Relaxed structures from a DFT study of the etch step (*O)2(*S)SiF + HF(g) + HF(g) → (*O)2SiF2 + *SH + HF(g) (HF breaking the Si-S back bond, with a second HF as the proton's relay; S in place of one of the site's O neighbours) on α-cristobalite SiO2(101) with 4.9 single silanols per nm²

They can include metastable forms, forms that only their symmetry keeps from distorting, and reference structures, such as a clean host or a free molecule. Many lattices were held, and may come from another functional. Learned potentials proposed many of the starting structures, and made any amorphous part.

A slab (3 F, 17 H, 62 O, 1 S and 32 Si atoms), relaxed in r2SCAN+rVV10 with the first 40 atoms held:
115
Lattice="12.8567 0 0 -2.0524 12.6918 0 0 0 22.5" pbc="T T F"
H 7.08 2.814 6
H 3.353 5.987 6
H -0.375 9.16 6
H 8.755 12.333 6
H 1.73 0.184 6.474
H 10.859 3.357 6.474
H 7.132 6.53 6.474
H 3.405 9.703 6.474
O 5.86 1.102 7.332
O 2.133 4.275 7.332
O 11.262 7.448 7.332
O 7.535 10.621 7.332
Si 6.589 2.542 7.355
Si 2.862 5.715 7.355
Si -0.866 8.888 7.355
Si 8.264 12.061 7.355
Si 2.254 0.295 7.843
O 9.267 0.518 7.774
Si 11.383 3.467 7.843
O 5.539 3.691 7.774
Si 7.656 6.64 7.843
O 1.812 6.864 7.774
Si 3.929 9.813 7.843
O 10.941 10.037 7.774
O 0 2.816 7.898
O 9.129 5.989 7.898
O 5.402 9.162 7.898
O 1.675 12.335 7.898
Si 5.232 0.017 8.345
O 2.383 1.84 8.29
Si 1.505 3.19 8.345
O 11.512 5.013 8.29
Si 10.634 6.363 8.345
O 7.785 8.186 8.29
Si 6.907 9.536 8.345
O 4.058 11.358 8.29
O 7.806 2.577 8.414
O 4.078 5.75 8.414
O 0.351 8.923 8.414
O 9.481 12.096 8.414
Si 1.645 8.063 8.849
Si 10.78 11.238 8.846
Si 9.102 1.716 8.856
O 10.409 2.666 8.87
Si 5.377 4.893 8.858
O 6.68 5.848 8.863
O 2.953 9.017 8.868
O -0.773 12.194 8.864
O 5.248 0.64 9.832
O 1.58 3.886 9.797
O 10.683 7.041 9.805
O 6.92 10.136 9.849
O 1.398 7.481 10.333
O 10.568 10.665 10.337
O 8.911 1.14 10.376
O 5.205 4.312 10.357
O 0.271 2.158 11.193
O 9.191 5.44 11.208
O 1.725 11.635 11.214
Si 4.551 0.362 11.255
Si 0.964 3.618 11.256
Si 10.031 6.821 11.258
Si 6.317 9.874 11.323
O 5.539 8.464 11.356
O 3.555 1.576 11.61
O -0.112 4.762 11.617
O 9.051 8.048 11.612
O 5.291 11.097 11.656
Si 9.577 1.454 11.819
Si 1.96 7.634 11.843
Si -1.734 10.861 11.843
Si 5.73 4.487 11.885
O 3.421 6.966 11.926
O 11.035 0.789 11.951
O -0.299 10.142 12.003
O 9.7 3.038 12.083
O 7.223 3.886 12.058
O 2.107 9.199 12.246
O -1.508 12.423 12.197
Si 12.58 1.114 12.301
Si 8.75 4.338 12.31
O 5.802 6.037 12.322
Si 1.228 10.55 12.32
O 5.707 0.34 12.394
O 2.135 3.666 12.371
O 11.205 6.776 12.364
Si 4.907 7.389 12.409
O 7.474 9.928 12.448
Si 3.398 2.727 12.747
O 4.733 3.629 12.834
Si -0.353 5.9 12.75
O 0.937 6.872 12.841
Si 8.848 9.131 12.806
O 10.062 10.192 12.849
Si 4.904 12.122 12.826
S 8.505 0.682 13.516
O -0.139 1.772 13.782
O 8.932 4.936 13.807
O 1.396 11.254 13.781
O 4.791 7.972 13.894
H 9.839 5.023 14.137
F 4.488 11.309 14.122
H 0.742 1.719 14.181
O 2.996 2.032 14.165
O -0.739 5.197 14.166
H 8.394 7.546 14.335
O 8.776 8.425 14.253
H 3.426 1.199 14.388
H -0.338 4.346 14.371
H 5.447 8.485 14.395
H 1.953 10.796 14.417
H 7.628 11.895 14.461
F 8.053 11.232 15
H 7.046 9.978 15.353
F 6.34 9.387 15.568

A slab (3 F, 17 H, 62 O, 1 S and 32 Si atoms), relaxed in r2SCAN+rVV10 with the first 40 atoms held:
115
Lattice="12.8567 0 0 -2.0524 12.6918 0 0 0 22.5" pbc="T T F"
H 7.08 2.814 6
H 3.353 5.987 6
H -0.375 9.16 6
H 8.755 12.333 6
H 1.73 0.184 6.474
H 10.859 3.357 6.474
H 7.132 6.53 6.474
H 3.405 9.703 6.474
O 5.86 1.102 7.332
O 2.133 4.275 7.332
O 11.262 7.448 7.332
O 7.535 10.621 7.332
Si 6.589 2.542 7.355
Si 2.862 5.715 7.355
Si -0.866 8.888 7.355
Si 8.264 12.061 7.355
Si 2.254 0.295 7.843
O 9.267 0.518 7.774
Si 11.383 3.467 7.843
O 5.539 3.691 7.774
Si 7.656 6.64 7.843
O 1.812 6.864 7.774
Si 3.929 9.813 7.843
O 10.941 10.037 7.774
O 0 2.816 7.898
O 9.129 5.989 7.898
O 5.402 9.162 7.898
O 1.675 12.335 7.898
Si 5.232 0.017 8.345
O 2.383 1.84 8.29
Si 1.505 3.19 8.345
O 11.512 5.013 8.29
Si 10.634 6.363 8.345
O 7.785 8.186 8.29
Si 6.907 9.536 8.345
O 4.058 11.358 8.29
O 7.806 2.577 8.414
O 4.078 5.75 8.414
O 0.351 8.923 8.414
O 9.481 12.096 8.414
Si 9.105 1.717 8.857
O 10.414 2.662 8.85
Si 5.375 4.89 8.854
O 6.677 5.846 8.861
Si 1.648 8.058 8.856
O 2.952 9.02 8.87
Si 10.768 11.239 8.851
O -0.769 12.177 8.867
O 1.608 3.9 9.785
O 10.728 7.071 9.788
O 6.888 10.155 9.843
O 5.266 0.552 9.883
O 5.188 4.287 10.345
O 1.462 7.439 10.34
O 10.432 10.732 10.345
O 8.949 1.185 10.387
O 8.986 5.685 11.129
O 0.356 2.122 11.172
Si 1.013 3.595 11.241
Si 10.019 6.919 11.217
O 5.625 8.314 11.239
O 1.674 11.559 11.23
Si 4.568 0.247 11.307
Si 6.276 9.793 11.286
O -0.105 4.696 11.599
O 9.161 8.228 11.561
O 3.603 1.487 11.66
O 9.838 3.321 11.682
O 5.123 10.863 11.692
Si 9.62 1.712 11.777
Si 5.749 4.415 11.862
Si 1.916 7.615 11.886
O -0.463 10.11 11.875
Si 10.991 10.897 11.851
O 11.023 0.956 12.026
O 7.27 3.878 11.973
O 3.423 7.089 12.111
Si 8.773 4.454 12.154
O -1.58 12.437 12.248
Si 12.59 1.172 12.327
O 2.213 3.656 12.328
O 5.766 5.947 12.346
O 11.163 6.707 12.343
O 1.879 9.166 12.298
Si 1.025 10.525 12.31
Si 4.987 7.356 12.397
O 7.403 9.959 12.428
O 5.66 0.092 12.53
Si 3.431 2.675 12.748
Si -0.394 5.822 12.724
O 4.803 3.522 12.829
O 0.905 6.776 12.835
Si 8.777 9.192 12.801
O 9.974 10.265 12.932
Si 4.455 11.495 12.993
S 8.422 1.443 13.484
O 9.024 4.962 13.678
F 3.472 10.498 13.726
O -0.058 1.897 13.774
O 5.183 8.058 13.844
O 0.95 11.26 13.768
H 9.93 4.886 14.013
H 9.385 0.735 14.102
H 0.843 1.86 14.134
O -0.801 5.093 14.125
O 8.441 8.346 14.144
O 2.974 2.019 14.172
H 6.081 8.073 14.202
F 5.482 11.64 14.195
H 3.258 1.112 14.332
H -0.454 4.202 14.267
H 8.885 7.503 14.293
H 1.563 10.911 14.421
H 7.187 11.303 14.612
F 8.062 11.475 14.879

A slab (3 F, 17 H, 62 O, 1 S and 32 Si atoms), relaxed in r2SCAN+rVV10 with the first 40 atoms held:
115
Lattice="12.8567 0 0 -2.0524 12.6918 0 0 0 22.5" pbc="T T F"
H 7.08 2.814 6
H 3.353 5.987 6
H -0.375 9.16 6
H 8.755 12.333 6
H 1.73 0.184 6.474
H 10.859 3.357 6.474
H 7.132 6.53 6.474
H 3.405 9.703 6.474
O 5.86 1.102 7.332
O 2.133 4.275 7.332
O 11.262 7.448 7.332
O 7.535 10.621 7.332
Si 6.589 2.542 7.355
Si 2.862 5.715 7.355
Si -0.866 8.888 7.355
Si 8.264 12.061 7.355
Si 2.254 0.295 7.843
O 9.267 0.518 7.774
Si 11.383 3.467 7.843
O 5.539 3.691 7.774
Si 7.656 6.64 7.843
O 1.812 6.864 7.774
Si 3.929 9.813 7.843
O 10.941 10.037 7.774
O 0 2.816 7.898
O 9.129 5.989 7.898
O 5.402 9.162 7.898
O 1.675 12.335 7.898
Si 5.232 0.017 8.345
O 2.383 1.84 8.29
Si 1.505 3.19 8.345
O 11.512 5.013 8.29
Si 10.634 6.363 8.345
O 7.785 8.186 8.29
Si 6.907 9.536 8.345
O 4.058 11.358 8.29
O 7.806 2.577 8.414
O 4.078 5.75 8.414
O 0.351 8.923 8.414
O 9.481 12.096 8.414
Si 5.378 4.893 8.844
Si 9.1 1.711 8.857
O 10.404 2.668 8.866
O 6.68 5.849 8.866
Si 1.651 8.063 8.851
O 2.955 9.02 8.867
Si 10.78 11.238 8.851
O -0.773 12.194 8.864
O 5.221 0.66 9.825
O 1.588 3.898 9.791
O 10.664 7.024 9.816
O 6.908 10.176 9.828
O 5.199 4.284 10.327
O 1.465 7.465 10.341
O 10.584 10.664 10.346
O 8.904 1.113 10.364
O 0.269 2.183 11.182
Si 0.968 3.638 11.249
Si 4.558 0.417 11.276
O 9.193 5.498 11.336
Si 10.049 6.872 11.295
Si 6.313 9.965 11.31
O 1.763 11.673 11.274
O 5.545 8.541 11.357
O 3.559 1.631 11.641
O -0.101 4.797 11.595
O 9.088 8.113 11.634
O 5.284 11.172 11.65
Si 9.582 1.42 11.807
Si 5.746 4.484 11.834
O 11.056 0.781 11.897
Si 2.001 7.66 11.857
Si -1.706 10.875 11.851
O 9.732 3.027 11.991
O 7.227 3.848 12.009
O 3.472 7.013 12.041
O -0.272 10.159 12.015
O 5.874 6.051 12.202
O 2.141 9.227 12.22
O -1.483 12.443 12.18
Si 12.586 1.122 12.277
Si 8.754 4.275 12.276
O 5.743 0.439 12.378
O 2.124 3.688 12.375
O 11.247 6.828 12.375
Si 5.006 7.405 12.369
O 7.501 10.038 12.392
Si 1.249 10.572 12.359
Si -0.324 5.923 12.742
Si 3.41 2.788 12.779
O 4.737 3.716 12.826
O 0.977 6.883 12.846
Si 8.833 9.216 12.804
Si 4.93 12.215 12.829
O 10.1 10.212 12.879
S 8.565 0.695 13.526
O -0.144 1.784 13.76
O 8.858 4.69 13.869
O 5.233 8.013 13.864
O 1.333 11.169 13.86
O -0.716 5.196 14.146
F 4.429 11.382 14.092
H 0.698 1.647 14.216
O 3.082 2.181 14.239
H 9.728 4.926 14.225
O 8.625 8.524 14.25
H -0.317 4.336 14.321
H 2.2 11.243 14.273
H 7.711 8.334 14.488
H 4.848 7.546 14.61
H 3.863 1.937 14.765
H 7.695 4.268 14.779
F 5.632 1.828 15.221
H 6.136 2.633 15.189
F 6.892 4.037 15.274

A slab (3 F, 17 H, 62 O, 1 S and 32 Si atoms), relaxed in r2SCAN+rVV10 with the first 40 atoms held:
115
Lattice="12.8567 0 0 -2.0524 12.6918 0 0 0 22.5" pbc="T T F"
H 7.08 2.814 6
H 3.353 5.987 6
H -0.375 9.16 6
H 8.755 12.333 6
H 1.73 0.184 6.474
H 10.859 3.357 6.474
H 7.132 6.53 6.474
H 3.405 9.703 6.474
O 5.86 1.102 7.332
O 2.133 4.275 7.332
O 11.262 7.448 7.332
O 7.535 10.621 7.332
Si 6.589 2.542 7.355
Si 2.862 5.715 7.355
Si -0.866 8.888 7.355
Si 8.264 12.061 7.355
Si 2.254 0.295 7.843
O 9.267 0.518 7.774
Si 11.383 3.467 7.843
O 5.539 3.691 7.774
Si 7.656 6.64 7.843
O 1.812 6.864 7.774
Si 3.929 9.813 7.843
O 10.941 10.037 7.774
O 0 2.816 7.898
O 9.129 5.989 7.898
O 5.402 9.162 7.898
O 1.675 12.335 7.898
Si 5.232 0.017 8.345
O 2.383 1.84 8.29
Si 1.505 3.19 8.345
O 11.512 5.013 8.29
Si 10.634 6.363 8.345
O 7.785 8.186 8.29
Si 6.907 9.536 8.345
O 4.058 11.358 8.29
O 7.806 2.577 8.414
O 4.078 5.75 8.414
O 0.351 8.923 8.414
O 9.481 12.096 8.414
Si 9.101 1.716 8.854
O 10.408 2.667 8.87
Si 5.378 4.891 8.855
O 6.679 5.849 8.863
Si 1.65 8.064 8.854
O 2.954 9.022 8.866
Si 10.779 11.237 8.851
O -0.774 12.192 8.866
O 5.216 0.647 9.834
O 1.565 3.911 9.783
O 10.68 7.038 9.808
O 6.921 10.171 9.829
O 5.219 4.287 10.348
O 1.459 7.482 10.348
O 10.558 10.661 10.342
O 8.907 1.144 10.376
O 0.297 2.17 11.192
Si 0.952 3.648 11.242
O 9.163 5.451 11.209
Si 4.54 0.407 11.278
Si 10.01 6.829 11.253
O 5.522 8.49 11.291
Si 6.284 9.912 11.284
O 1.732 11.671 11.288
O 3.555 1.627 11.648
O -0.142 4.781 11.597
O 9.032 8.06 11.597
O 5.244 11.121 11.601
Si 9.58 1.46 11.815
O 11.048 0.826 11.933
Si 5.732 4.49 11.876
Si 1.968 7.678 11.877
Si -1.756 10.856 11.857
O -0.319 10.15 12.025
O 9.685 3.041 12.093
O 7.218 3.882 12.099
O 3.437 7.044 12.075
O 5.834 6.056 12.239
O -1.537 12.42 12.203
Si 12.592 1.132 12.302
O 2.13 3.743 12.339
Si 8.747 4.348 12.319
O 2.09 9.243 12.257
O 5.735 0.41 12.385
O 11.172 6.789 12.376
Si 4.974 7.417 12.392
O 7.444 9.993 12.402
Si 1.195 10.584 12.382
Si -0.369 5.918 12.736
Si 3.37 2.796 12.77
O 4.719 3.685 12.846
O 0.915 6.893 12.83
Si 8.776 9.152 12.769
Si 4.895 12.134 12.794
O 10.033 10.166 12.859
S 8.578 0.577 13.504
O -0.111 1.797 13.776
O 8.984 4.942 13.813
O 5.101 8.028 13.881
O 1.226 11.218 13.866
H 9.902 4.934 14.129
F 4.429 11.311 14.067
H 0.786 1.772 14.152
O 2.904 2.181 14.191
O -0.754 5.208 14.151
H 5.983 8.169 14.245
O 8.437 8.425 14.18
H 2.058 11.384 14.322
H -0.304 4.386 14.378
H 8.87 7.591 14.387
H 7.337 1.91 14.498
H 3.5 1.58 14.673
F 6.682 2.303 15.078
H 5.531 1.29 15.344
F 4.788 0.694 15.407

A slab (3 F, 17 H, 62 O, 1 S and 32 Si atoms), relaxed in r2SCAN+rVV10 with the first 40 atoms held:
115
Lattice="12.8567 0 0 -2.0524 12.6918 0 0 0 22.5" pbc="T T F"
H 7.08 2.814 6
H 3.353 5.987 6
H -0.375 9.16 6
H 8.755 12.333 6
H 1.73 0.184 6.474
H 10.859 3.357 6.474
H 7.132 6.53 6.474
H 3.405 9.703 6.474
O 5.86 1.102 7.332
O 2.133 4.275 7.332
O 11.262 7.448 7.332
O 7.535 10.621 7.332
Si 6.589 2.542 7.355
Si 2.862 5.715 7.355
Si -0.866 8.888 7.355
Si 8.264 12.061 7.355
Si 2.254 0.295 7.843
O 9.267 0.518 7.774
Si 11.383 3.467 7.843
O 5.539 3.691 7.774
Si 7.656 6.64 7.843
O 1.812 6.864 7.774
Si 3.929 9.813 7.843
O 10.941 10.037 7.774
O 0 2.816 7.898
O 9.129 5.989 7.898
O 5.402 9.162 7.898
O 1.675 12.335 7.898
Si 5.232 0.017 8.345
O 2.383 1.84 8.29
Si 1.505 3.19 8.345
O 11.512 5.013 8.29
Si 10.634 6.363 8.345
O 7.785 8.186 8.29
Si 6.907 9.536 8.345
O 4.058 11.358 8.29
O 7.806 2.577 8.414
O 4.078 5.75 8.414
O 0.351 8.923 8.414
O 9.481 12.096 8.414
Si 5.372 4.891 8.848
Si 9.101 1.717 8.856
O 10.408 2.668 8.872
O 6.681 5.841 8.866
Si 1.652 8.064 8.85
O 2.954 9.024 8.865
Si 10.78 11.237 8.853
O -0.774 12.192 8.866
O 5.228 0.65 9.831
O 1.566 3.906 9.785
O 10.702 7.006 9.823
O 6.928 10.174 9.829
O 5.144 4.283 10.327
O 1.477 7.469 10.338
O 10.567 10.668 10.349
O 8.907 1.159 10.385
O 0.346 2.144 11.206
Si 4.563 0.388 11.277
Si 0.987 3.629 11.256
O 9.245 5.402 11.267
Si 10.087 6.784 11.294
O 5.597 8.424 11.262
Si 6.319 9.865 11.287
O 1.75 11.656 11.263
O -0.111 4.746 11.64
O 9.094 8.008 11.631
O 5.246 11.035 11.643
O 3.576 1.596 11.665
Si 9.587 1.432 11.828
Si 5.734 4.44 11.824
O 11.067 0.825 11.9
O 7.215 3.791 11.894
Si 2.015 7.663 11.856
Si -1.733 10.844 11.861
O 3.486 7.024 12.035
O -0.289 10.143 12.008
O 9.647 2.993 12.221
O 5.873 5.993 12.232
O 2.143 9.233 12.222
O -1.526 12.403 12.237
Si 12.605 1.119 12.305
O 2.183 3.72 12.333
Si 8.691 4.307 12.305
O 5.77 0.374 12.371
O 11.248 6.747 12.412
Si 5.026 7.366 12.364
O 7.488 9.946 12.394
Si 1.232 10.56 12.354
Si 3.408 2.77 12.783
O 4.776 3.636 12.849
Si -0.281 5.888 12.792
O 0.977 6.902 12.826
Si 8.822 9.114 12.781
Si 4.891 12.072 12.812
O 10.07 10.139 12.866
S 8.629 0.454 13.504
O -0.154 1.796 13.78
O 8.744 4.986 13.779
O 1.313 11.187 13.843
O 5.158 7.988 13.851
F 4.398 11.278 14.094
H 0.723 1.787 14.196
O 2.969 2.174 14.218
O -0.444 5.212 14.248
H 6.044 8.119 14.21
O 8.479 8.401 14.199
H -0.564 4.257 14.286
H 2.135 11.097 14.336
H 7.747 1.963 14.399
H 8.939 7.581 14.41
H 8.349 4.476 14.496
H 3.652 1.728 14.747
F 7.291 2.674 14.892
H 5.922 1.876 15.289
F 5.232 1.244 15.428

A slab (3 F, 17 H, 62 O, 1 S and 32 Si atoms), relaxed in r2SCAN+rVV10 with the first 40 atoms held:
115
Lattice="12.8567 0 0 -2.0524 12.6918 0 0 0 22.5" pbc="T T F"
H 7.08 2.814 6
H 3.353 5.987 6
H -0.375 9.16 6
H 8.755 12.333 6
H 1.73 0.184 6.474
H 10.859 3.357 6.474
H 7.132 6.53 6.474
H 3.405 9.703 6.474
O 5.86 1.102 7.332
O 2.133 4.275 7.332
O 11.262 7.448 7.332
O 7.535 10.621 7.332
Si 6.589 2.542 7.355
Si 2.862 5.715 7.355
Si -0.866 8.888 7.355
Si 8.264 12.061 7.355
Si 2.254 0.295 7.843
O 9.267 0.518 7.774
Si 11.383 3.467 7.843
O 5.539 3.691 7.774
Si 7.656 6.64 7.843
O 1.812 6.864 7.774
Si 3.929 9.813 7.843
O 10.941 10.037 7.774
O 0 2.816 7.898
O 9.129 5.989 7.898
O 5.402 9.162 7.898
O 1.675 12.335 7.898
Si 5.232 0.017 8.345
O 2.383 1.84 8.29
Si 1.505 3.19 8.345
O 11.512 5.013 8.29
Si 10.634 6.363 8.345
O 7.785 8.186 8.29
Si 6.907 9.536 8.345
O 4.058 11.358 8.29
O 7.806 2.577 8.414
O 4.078 5.75 8.414
O 0.351 8.923 8.414
O 9.481 12.096 8.414
Si 1.645 8.063 8.849
Si 10.781 11.239 8.847
Si 9.102 1.716 8.852
O 10.408 2.667 8.867
Si 5.376 4.893 8.857
O 6.68 5.848 8.863
O 2.953 9.018 8.868
O -0.773 12.194 8.863
O 5.248 0.635 9.836
O 1.577 3.896 9.792
O 10.682 7.021 9.813
O 6.923 10.141 9.848
O 1.402 7.484 10.334
O 10.572 10.675 10.341
O 8.923 1.124 10.366
O 5.193 4.312 10.353
O 0.247 2.19 11.187
Si 0.952 3.644 11.25
O 1.69 11.653 11.213
Si 4.532 0.371 11.252
O 9.147 5.522 11.301
Si 10.037 6.87 11.28
Si 6.317 9.9 11.323
O 5.546 8.486 11.371
O 3.548 1.597 11.596
O -0.113 4.796 11.609
O 9.118 8.155 11.582
O 5.293 11.13 11.64
Si 9.585 1.489 11.797
Si 1.963 7.649 11.843
Si -1.738 10.892 11.849
Si 5.727 4.488 11.878
O 3.427 6.99 11.931
O 11.03 0.81 11.983
O 9.706 3.078 11.996
O 7.214 3.872 12.031
O -0.314 10.153 12.029
O 2.103 9.218 12.237
O -1.497 12.459 12.175
Si 12.581 1.142 12.303
Si 8.73 4.345 12.328
O 5.802 6.041 12.307
Si 1.217 10.562 12.323
O 5.673 0.331 12.408
O 2.126 3.685 12.364
O 11.217 6.812 12.38
Si 4.918 7.394 12.407
O 7.463 9.975 12.461
Si 3.387 2.744 12.737
O 4.723 3.642 12.833
Si -0.347 5.922 12.758
O 0.947 6.892 12.847
Si 8.845 9.182 12.805
Si 4.903 12.152 12.811
O 10.045 10.267 12.871
S 8.455 0.783 13.488
O -0.115 1.798 13.783
O 1.411 11.267 13.781
O 8.865 4.782 13.873
O 4.802 7.977 13.899
O 2.974 2.041 14.149
F 4.56 11.327 14.125
H 0.78 1.774 14.156
H 9.713 5.111 14.195
O -0.709 5.212 14.172
O 8.745 8.345 14.171
H -0.366 4.327 14.338
H 3.407 1.209 14.374
H 5.498 8.446 14.378
H 1.922 10.776 14.432
H 7.473 12.103 14.508
H 8.069 8.551 14.83
F 7.846 11.451 15.116
H 6.953 10.232 15.403
F 6.583 9.361 15.555

A slab (2 F, 16 H, 62 O, 1 S and 32 Si atoms), relaxed in r2SCAN+rVV10 with the first 40 atoms held:
113
Lattice="12.8567 0 0 -2.0524 12.6918 0 0 0 22.5" pbc="T T F"
H 7.08 2.814 6
H 3.353 5.987 6
H -0.375 9.16 6
H 8.755 12.333 6
H 1.73 0.184 6.474
H 10.859 3.357 6.474
H 7.132 6.53 6.474
H 3.405 9.703 6.474
O 5.86 1.102 7.332
O 2.133 4.275 7.332
O 11.262 7.448 7.332
O 7.535 10.621 7.332
Si 6.589 2.542 7.355
Si 2.862 5.715 7.355
Si -0.866 8.888 7.355
Si 8.264 12.061 7.355
Si 2.254 0.295 7.843
O 9.267 0.518 7.774
Si 11.383 3.467 7.843
O 5.539 3.691 7.774
Si 7.656 6.64 7.843
O 1.812 6.864 7.774
Si 3.929 9.813 7.843
O 10.941 10.037 7.774
O 0 2.816 7.898
O 9.129 5.989 7.898
O 5.402 9.162 7.898
O 1.675 12.335 7.898
Si 5.232 0.017 8.345
O 2.383 1.84 8.29
Si 1.505 3.19 8.345
O 11.512 5.013 8.29
Si 10.634 6.363 8.345
O 7.785 8.186 8.29
Si 6.907 9.536 8.345
O 4.058 11.358 8.29
O 7.806 2.577 8.414
O 4.078 5.75 8.414
O 0.351 8.923 8.414
O 9.481 12.096 8.414
Si 10.772 11.241 8.848
Si 9.107 1.718 8.852
O 10.414 2.664 8.85
Si 5.375 4.892 8.85
O 6.676 5.849 8.862
Si 1.644 8.056 8.852
O 2.948 9.018 8.871
O -0.769 12.181 8.866
O 1.62 3.915 9.777
O 10.719 7.053 9.798
O 5.247 0.542 9.888
O 6.913 10.133 9.857
O 5.188 4.285 10.337
O 1.413 7.414 10.317
O 10.464 10.731 10.346
O 8.961 1.172 10.374
O 0.353 2.14 11.134
Si 1.005 3.614 11.223
O 8.978 5.699 11.183
Si 10.031 6.919 11.242
Si 4.532 0.277 11.313
O 5.43 8.533 11.338
Si 6.308 9.894 11.331
O 1.607 11.603 11.251
O -0.126 4.7 11.575
O 9.224 8.258 11.587
O 3.619 1.561 11.652
O 9.797 3.308 11.697
O 5.406 11.184 11.739
Si 9.625 1.697 11.765
Si 5.742 4.486 11.847
Si 1.878 7.589 11.856
Si 11.002 10.928 11.854
O 11.04 0.961 12.014
O 7.242 3.904 12.002
O 3.379 7.037 12.046
O -0.48 10.099 11.963
Si 8.753 4.455 12.19
O 5.789 6.052 12.226
O 1.849 9.144 12.249
O -1.539 12.47 12.213
Si 12.608 1.193 12.297
O 2.179 3.681 12.334
Si 1.032 10.521 12.317
O 11.168 6.686 12.363
Si 4.915 7.399 12.389
O 7.419 9.854 12.492
O 5.584 0.099 12.555
Si 3.433 2.745 12.744
Si -0.398 5.797 12.733
O 4.768 3.646 12.836
O 0.894 6.763 12.84
Si 8.846 9.196 12.848
O 9.948 10.374 12.939
Si 4.52 11.605 13.005
F 3.707 10.293 13.405
S 8.427 1.342 13.456
O -0.032 1.912 13.747
O 8.973 4.888 13.732
O 1.113 11.267 13.767
O 5.153 7.87 13.922
H 9.297 0.459 13.966
H 0.876 1.888 14.094
O -0.772 5.045 14.126
H 9.881 4.987 14.053
O 2.994 2.091 14.175
H -0.478 4.128 14.219
H 4.689 8.665 14.204
O 8.83 8.435 14.267
H 3.433 1.271 14.429
H 8.138 7.789 14.44
F 5.204 11.807 14.414
H 0.883 10.745 14.54

A slab (2 F, 16 H, 62 O, 1 S and 32 Si atoms), relaxed in r2SCAN+rVV10 with the first 40 atoms held:
113
Lattice="12.8567 0 0 -2.0524 12.6918 0 0 0 22.5" pbc="T T F"
H 7.08 2.814 6
H 3.353 5.987 6
H -0.375 9.16 6
H 8.755 12.333 6
H 1.73 0.184 6.474
H 10.859 3.357 6.474
H 7.132 6.53 6.474
H 3.405 9.703 6.474
O 5.86 1.102 7.332
O 2.133 4.275 7.332
O 11.262 7.448 7.332
O 7.535 10.621 7.332
Si 6.589 2.542 7.355
Si 2.862 5.715 7.355
Si -0.866 8.888 7.355
Si 8.264 12.061 7.355
Si 2.254 0.295 7.843
O 9.267 0.518 7.774
Si 11.383 3.467 7.843
O 5.539 3.691 7.774
Si 7.656 6.64 7.843
O 1.812 6.864 7.774
Si 3.929 9.813 7.843
O 10.941 10.037 7.774
O 0 2.816 7.898
O 9.129 5.989 7.898
O 5.402 9.162 7.898
O 1.675 12.335 7.898
Si 5.232 0.017 8.345
O 2.383 1.84 8.29
Si 1.505 3.19 8.345
O 11.512 5.013 8.29
Si 10.634 6.363 8.345
O 7.785 8.186 8.29
Si 6.907 9.536 8.345
O 4.058 11.358 8.29
O 7.806 2.577 8.414
O 4.078 5.75 8.414
O 0.351 8.923 8.414
O 9.481 12.096 8.414
Si 5.375 4.892 8.848
Si 9.104 1.717 8.854
O 10.413 2.662 8.851
O 6.677 5.848 8.861
Si 1.647 8.055 8.856
O 2.949 9.02 8.871
Si 10.769 11.241 8.854
O -0.769 12.179 8.867
O 1.619 3.923 9.773
O 10.745 7.053 9.793
O 5.246 0.557 9.881
O 6.898 10.148 9.85
O 5.191 4.278 10.334
O 1.453 7.4 10.323
O 8.941 1.184 10.381
O 10.442 10.754 10.359
O 0.408 2.121 11.141
O 8.972 5.699 11.146
Si 1.015 3.614 11.222
Si 10.031 6.913 11.219
Si 4.544 0.298 11.313
O 5.461 8.515 11.328
Si 6.293 9.904 11.325
O 1.643 11.611 11.275
O 9.214 8.249 11.543
O 3.61 1.571 11.645
O -0.14 4.68 11.569
O 9.792 3.317 11.697
O 5.355 11.159 11.747
Si 9.632 1.702 11.761
Si 5.734 4.493 11.845
Si 1.884 7.588 11.875
O -0.471 10.139 11.921
Si 10.991 10.925 11.869
O 11.059 0.978 11.952
O 7.24 3.922 12.021
O 3.388 7.07 12.13
Si 8.756 4.47 12.171
O 5.785 6.055 12.216
O 1.818 9.139 12.248
Si 12.612 1.199 12.299
O 2.194 3.713 12.327
Si 1.032 10.53 12.333
O -1.565 12.461 12.274
O 11.15 6.681 12.362
Si 4.935 7.419 12.414
O 5.631 0.18 12.537
O 7.429 9.906 12.463
Si 3.428 2.751 12.742
Si -0.41 5.784 12.721
O 4.777 3.638 12.839
O 0.883 6.742 12.83
Si 8.816 9.172 12.805
O 9.958 10.306 12.948
Si 4.481 11.616 13.006
H 7.558 1.983 13.276
F 3.548 10.398 13.392
S 8.65 1.248 13.549
O -0.063 1.955 13.736
O 9.026 4.955 13.699
O 1.027 11.21 13.817
O 5.124 7.967 13.924
H 9.937 4.867 14.024
H 0.831 1.912 14.115
O -0.808 5.024 14.107
O 2.98 2.094 14.167
H -0.492 4.114 14.204
H 8.958 7.434 14.238
O 8.559 8.307 14.151
H 6.023 8.044 14.263
H 3.34 1.227 14.381
F 5.146 11.819 14.415
H 1.603 10.788 14.46
